Relaxed structures from a DFT study of interstitial O next to interstitial O in Al2O3 (R-3c)

They can include metastable forms, forms that only their symmetry keeps from distorting, and reference structures, such as a clean host or a free molecule. Many lattices were held, and may come from another functional. Learned potentials proposed many of the starting structures, and made any amorphous part.

A supercell with the defect (76 Al and 116 O atoms, charge +1, net moment 1 μB), relaxed in HSE06:
192
Lattice="4.7596 10.9917 -4.3321 7.1393 -9.6178 -4.3321 -11.8989 -1.374 -4.3321" pbc="T T T"
Al 0.012 -0.005 -11.072
Al 0.009 -2.789 -10.604
Al -2.373 1.41 -10.617
Al 2.379 1.355 -10.588
O -3.139 -5.415 -9.765
O -0.909 -4.223 -9.844
O -3.068 -2.86 -9.808
O -0.699 -1.28 -9.752
O -3.35 0.048 -9.78
O -0.73 1.255 -9.756
O 4.029 1.254 -9.753
O -3.11 2.878 -9.761
O 1.646 -2.872 -9.737
O 4.028 -1.265 -9.737
O 1.456 -0.007 -9.733
O 6.218 0 -9.746
O 1.653 2.844 -9.746
O -0.926 4.087 -9.744
O -3.11 5.384 -9.747
Al -2.349 -1.266 -9.123
Al -4.789 -5.524 -8.898
Al 0.028 -5.535 -8.924
Al 2.379 -1.383 -8.9
Al 7.139 -1.378 -8.91
Al 0.005 2.733 -8.897
Al 4.757 2.745 -8.92
Al -4.754 2.852 -8.915
Al -2.408 6.853 -8.871
Al -2.389 -4.285 -8.503
Al -4.893 0.245 -8.547
Al -4.759 -8.272 -8.429
Al 2.408 -4.137 -8.427
Al 0.014 0.015 -8.392
Al 4.756 -0.001 -8.428
Al 9.525 0.002 -8.435
Al -2.367 4.134 -8.423
Al 2.379 4.121 -8.422
Al -4.764 8.242 -8.42
O -4.389 -1.982 -7.913
O -1.219 -3.085 -7.736
O -3.836 -9.636 -7.583
O -6.416 -8.358 -7.589
O -1.647 -8.387 -7.585
O -4.029 -6.816 -7.573
O 0.743 -6.788 -7.593
O -1.441 -5.586 -7.609
O -6.22 -5.514 -7.58
O 3.321 -5.503 -7.582
O 0.795 -4.294 -7.561
O 5.496 -4.231 -7.573
O 3.117 -2.636 -7.575
O 7.864 -2.634 -7.591
O -2.296 -2.225 -7.568
O 0.943 -1.372 -7.558
O 5.685 -1.37 -7.58
O 10.449 -1.371 -7.597
O -6.447 -0.087 -7.619
O 3.117 -0.105 -7.574
O 7.872 -0.105 -7.592
O -1.639 -0.005 -7.59
O 0.739 1.497 -7.576
O 5.475 1.506 -7.611
O 10.244 1.478 -7.568
O -4.037 1.584 -7.611
O -6.227 2.765 -7.589
O -1.444 2.78 -7.58
O 3.296 2.753 -7.587
O 8.059 2.757 -7.603
O -4.028 4.05 -7.595
O 0.732 4.014 -7.581
O 5.475 4.026 -7.6
O -6.403 5.61 -7.596
O -1.66 5.603 -7.56
O 3.106 5.611 -7.581
O -3.841 6.874 -7.57
O 0.927 6.865 -7.561
O -6.409 8.127 -7.579
O -1.654 8.123 -7.561
O -4.033 9.717 -7.576
O -4.013 -4.35 -7.547
O -6.485 -2.692 -7.512
O -3.994 -0.83 -7.386
Al 9.524 -2.753 -6.791
Al -2.369 1.44 -6.755
Al 7.118 1.387 -6.816
Al -7.154 -6.87 -6.743
Al -2.364 -6.917 -6.739
Al 2.387 -6.872 -6.743
Al 0.186 -2.801 -6.659
Al 4.77 -2.748 -6.74
Al -7.153 1.383 -6.739
Al 2.383 1.385 -6.737
Al -4.758 5.503 -6.738
Al -0.003 5.489 -6.731
Al 4.756 5.505 -6.745
Al -2.387 9.614 -6.733
Al -4.876 -3.011 -6.556
Al -4.734 -5.612 -6.251
Al 0.005 -5.527 -6.264
Al 4.761 -5.499 -6.261
Al 7.134 -1.357 -6.268
Al 2.419 -1.344 -6.255
Al -9.525 2.728 -6.273
Al -4.761 2.755 -6.268
Al 0.008 2.756 -6.25
Al 4.73 2.778 -6.287
Al 7.138 6.887 -6.259
Al 2.38 -9.612 -6.249
Al -7.154 -1.384 -6.247
Al -2.38 6.867 -6.238
Al 2.374 6.867 -6.249
Al -2.361 -1.269 -6.041
O 6.359 0.195 -5.486
O 6.389 2.744 -5.47
O 4.035 -9.728 -5.414
O 1.65 -8.133 -5.419
O 6.408 -8.141 -5.416
O -0.921 -6.886 -5.423
O 3.838 -6.868 -5.42
O -3.091 -5.627 -5.408
O 1.657 -5.613 -5.416
O 6.406 -5.621 -5.414
O -0.694 -4.028 -5.385
O 4.04 -4.009 -5.412
O -8.067 -2.757 -5.397
O -3.333 -2.742 -5.378
O 1.508 -2.738 -5.389
O 6.229 -2.729 -5.394
O -10.246 -1.488 -5.416
O -5.505 -1.542 -5.392
O -0.699 -1.503 -5.421
O 4.046 -1.48 -5.41
O -7.866 0.099 -5.417
O 1.659 0.118 -5.411
O -3.117 0.17 -5.352
O -10.442 1.36 -5.419
O -5.678 1.358 -5.435
O -0.917 1.383 -5.406
O 3.831 1.393 -5.426
O -7.868 2.61 -5.428
O 1.651 2.641 -5.415
O -3.104 2.653 -5.425
O -5.472 4.225 -5.423
O -0.725 4.236 -5.409
O 4.021 4.248 -5.427
O -3.299 5.498 -5.404
O 1.452 5.496 -5.414
O 6.204 5.531 -5.426
O -0.73 6.758 -5.411
O 4.024 6.769 -5.419
O 1.652 8.36 -5.416
O 6.409 8.363 -5.417
O 3.84 9.622 -5.419
O -5.497 -4.132 -5.34
Al 4.754 -8.239 -4.585
Al -2.367 -4.137 -4.561
Al 2.392 -4.139 -4.562
Al -9.517 -0.01 -4.572
Al -4.788 -0.003 -4.554
Al 0.02 0.018 -4.56
Al 4.74 0.017 -4.583
Al -2.371 4.125 -4.572
Al 2.375 4.125 -4.581
Al 4.764 8.248 -4.578
Al 2.369 -6.865 -4.103
Al 4.741 -2.764 -4.095
Al -7.144 1.357 -4.096
Al -2.38 1.393 -4.075
Al 2.38 1.384 -4.09
Al 0.001 5.493 -4.089
Al 4.744 5.504 -4.098
Al 0.005 -2.756 -4.05
Al -4.757 -2.746 -4.003
O 3.103 -5.385 -3.253
O -1.655 -2.851 -3.252
O -6.217 -0.012 -3.254
O -1.454 -0.004 -3.257
O 3.297 0.003 -3.251
O 3.103 2.861 -3.253
O 0.917 4.115 -3.251
O 3.091 5.371 -3.276
O 0.927 -4.118 -3.244
O 3.103 -2.866 -3.244
O -4.027 -1.255 -3.234
O 0.731 -1.261 -3.248
O -4.034 1.264 -3.239
O 0.731 1.261 -3.247
O -1.645 2.862 -3.246
Al -2.372 -1.367 -2.394
Al 2.382 -1.373 -2.403
Al 0.001 2.746 -2.407
Al 0.006 0.001 -1.922
